Relaxed structures: Pm-3m ErMg(110) on P42/mnm TiO2(110)

3 cells of ErMg(110) on 3 of TiO2(110), with [1-11] along [1-10]; the film is strained by −0.1% and −3.4% in the plane and +1.0% along its normal. The learned potential PET-MAD placed the film on the substrate, for up to three pairs of terminations. DFT then relaxed up to 6 Å on each side of the interface, with the rest of the substrate held and the rest of the film rigid, and the same atoms of each slab alone.

The interface (15 Er, 15 Mg, 72 O and 36 Ti atoms), relaxed in r2SCAN+rVV10:
138
Lattice="0 6.4877 0 -8.8722 0 0 0 0 44.8" pbc="T T F"
O -8.862 6.484 6.848
O -5.905 6.484 6.848
O -2.947 6.484 6.848
Ti -7.375 0.003 7.909
Ti -4.418 0.003 7.909
Ti -1.461 0.003 7.909
O -7.389 2.026 7.975
O -4.431 2.026 7.975
O -1.474 2.026 7.975
O -7.388 4.46 7.981
O -4.43 4.46 7.981
O -1.473 4.46 7.981
Ti -8.869 3.245 8.303
Ti -5.911 3.245 8.303
Ti -2.954 3.245 8.303
O -5.915 0.003 9.386
O -2.957 0.003 9.386
O 0 0.003 9.386
O -5.915 3.242 10.1
O -2.957 3.242 10.1
O 0 3.242 10.1
Ti -8.861 6.487 11.238
Ti -5.903 6.487 11.238
Ti -2.946 6.487 11.238
O -7.394 1.298 11.347
O -4.436 1.298 11.347
O -1.479 1.298 11.347
O -7.394 5.187 11.347
O -4.437 5.187 11.347
O -1.48 5.187 11.347
Ti -7.394 3.243 11.459
Ti -4.437 3.243 11.459
Ti -1.479 3.243 11.459
O -5.915 3.244 12.634
O -2.957 3.244 12.634
O 0 3.244 12.634
O -5.915 0 13.338
O -2.957 0 13.338
O 0 0 13.338
Ti -7.394 0 14.608
Ti -4.436 0 14.608
Ti -1.479 0 14.608
O -7.394 1.974 14.608
O -4.436 1.974 14.608
O -1.479 1.974 14.608
Ti -5.915 3.244 14.608
Ti -2.957 3.244 14.608
Ti 0 3.244 14.608
O -7.394 4.514 14.608
O -4.436 4.514 14.608
O -1.479 4.514 14.608
O -5.915 0 15.878
O -2.957 0 15.878
O 0 0 15.878
O -5.915 3.244 16.582
O -2.957 3.244 16.582
O 0 3.244 16.582
Ti -5.915 0 17.852
Ti -2.957 0 17.852
Ti 0 0 17.852
O -7.394 1.27 17.852
O -4.436 1.27 17.852
O -1.479 1.27 17.852
Ti -7.394 3.244 17.852
Ti -4.436 3.244 17.852
Ti -1.479 3.244 17.852
O -7.394 5.218 17.852
O -4.436 5.218 17.852
O -1.479 5.218 17.852
O -5.915 3.244 19.122
O -2.957 3.244 19.122
O 0 3.244 19.122
O -5.915 0 19.826
O -2.957 0 19.826
O 0 0 19.826
Ti -5.903 3.247 21.034
Ti -2.969 3.239 21.033
Ti -7.391 0.003 21.055
O -4.439 1.959 21.09
Ti 0 3.246 21.058
O -4.433 4.529 21.09
Ti -4.436 6.487 21.059
Ti -1.481 6.487 21.055
O -7.399 1.968 21.16
O -1.471 1.966 21.16
O -7.401 4.523 21.16
O -1.474 4.521 21.16
O 0 0.001 22.439
O -5.909 0.002 22.458
O -2.964 0.001 22.458
O -3.055 3.236 23.064
O -5.817 3.253 23.062
O 0 3.246 23.263
Ti -1.646 3.238 24.2
Ti -7.223 3.256 24.204
Ti -8.871 0.005 24.256
Ti -5.888 0.052 24.287
Ti -2.985 6.439 24.287
Ti -4.439 3.245 24.465
O -1.442 1.291 24.732
O -7.447 1.366 24.729
O -1.424 5.13 24.726
O -7.432 5.203 24.733
O -4.412 1.272 24.823
O -4.459 5.218 24.817
O -2.784 3.191 25.878
O -6.086 3.307 25.879
Mg -7.216 1.766 26.795
Mg -1.652 4.733 26.791
Er -1.494 1.547 26.946
Er -7.377 4.955 26.947
Mg -4.437 0.014 27.002
O 0.001 3.25 27.029
Er -4.434 3.259 27.328
Er -8.87 3.251 29.425
Mg -8.869 0.008 29.542
Er -5.926 1.011 29.661
Er -2.942 5.5 29.658
Mg -2.935 2.209 29.812
Mg -5.934 4.302 29.813
Mg -4.435 0.009 32.355
Er -1.478 1.09 32.355
Mg -7.393 2.171 32.355
Er -4.435 3.253 32.355
Mg -1.478 4.334 32.355
Er -7.393 5.415 32.355
Mg 0 0.012 34.996
Mg -2.957 2.175 34.996
Mg -5.915 4.338 34.996
Er -5.92 1.089 35.136
Er -0.005 3.252 35.136
Er -2.962 5.415 35.136
Er -1.481 1.092 37.644
Er -4.439 3.255 37.644
Er -7.396 5.417 37.644
Mg -4.439 0.013 37.874
Mg -7.397 2.176 37.874
Mg -1.482 4.338 37.874

The strained slab of Pm-3m ErMg(110) alone (15 Er and 15 Mg atoms), relaxed in r2SCAN+rVV10:
30
Lattice="0 6.4877 0 -8.8722 0 0 0 0 25.6" pbc="T T F"
Mg -4.432 0.014 7.318
Mg -7.389 2.177 7.318
Mg -1.474 4.34 7.318
Er -1.474 1.096 7.671
Er -4.432 3.258 7.67
Er -7.389 5.42 7.67
Er -5.91 1.095 10.027
Er -8.868 3.258 10.027
Er -2.953 5.421 10.027
Mg -8.868 0.014 10.229
Mg -2.953 2.177 10.23
Mg -5.91 4.339 10.23
Mg -4.431 0.014 12.793
Er -1.474 1.096 12.793
Mg -7.389 2.177 12.793
Er -4.431 3.258 12.793
Mg -1.474 4.34 12.793
Er -7.389 5.421 12.793
Mg -8.868 0.018 15.435
Mg -2.953 2.181 15.435
Mg -5.911 4.343 15.435
Er -5.916 1.095 15.575
Er -0.001 3.258 15.575
Er -2.958 5.42 15.575
Er -1.477 1.098 18.082
Er -4.434 3.26 18.082
Er -7.392 5.423 18.082
Mg -4.435 0.019 18.312
Mg -7.393 2.181 18.312
Mg -1.478 4.344 18.312
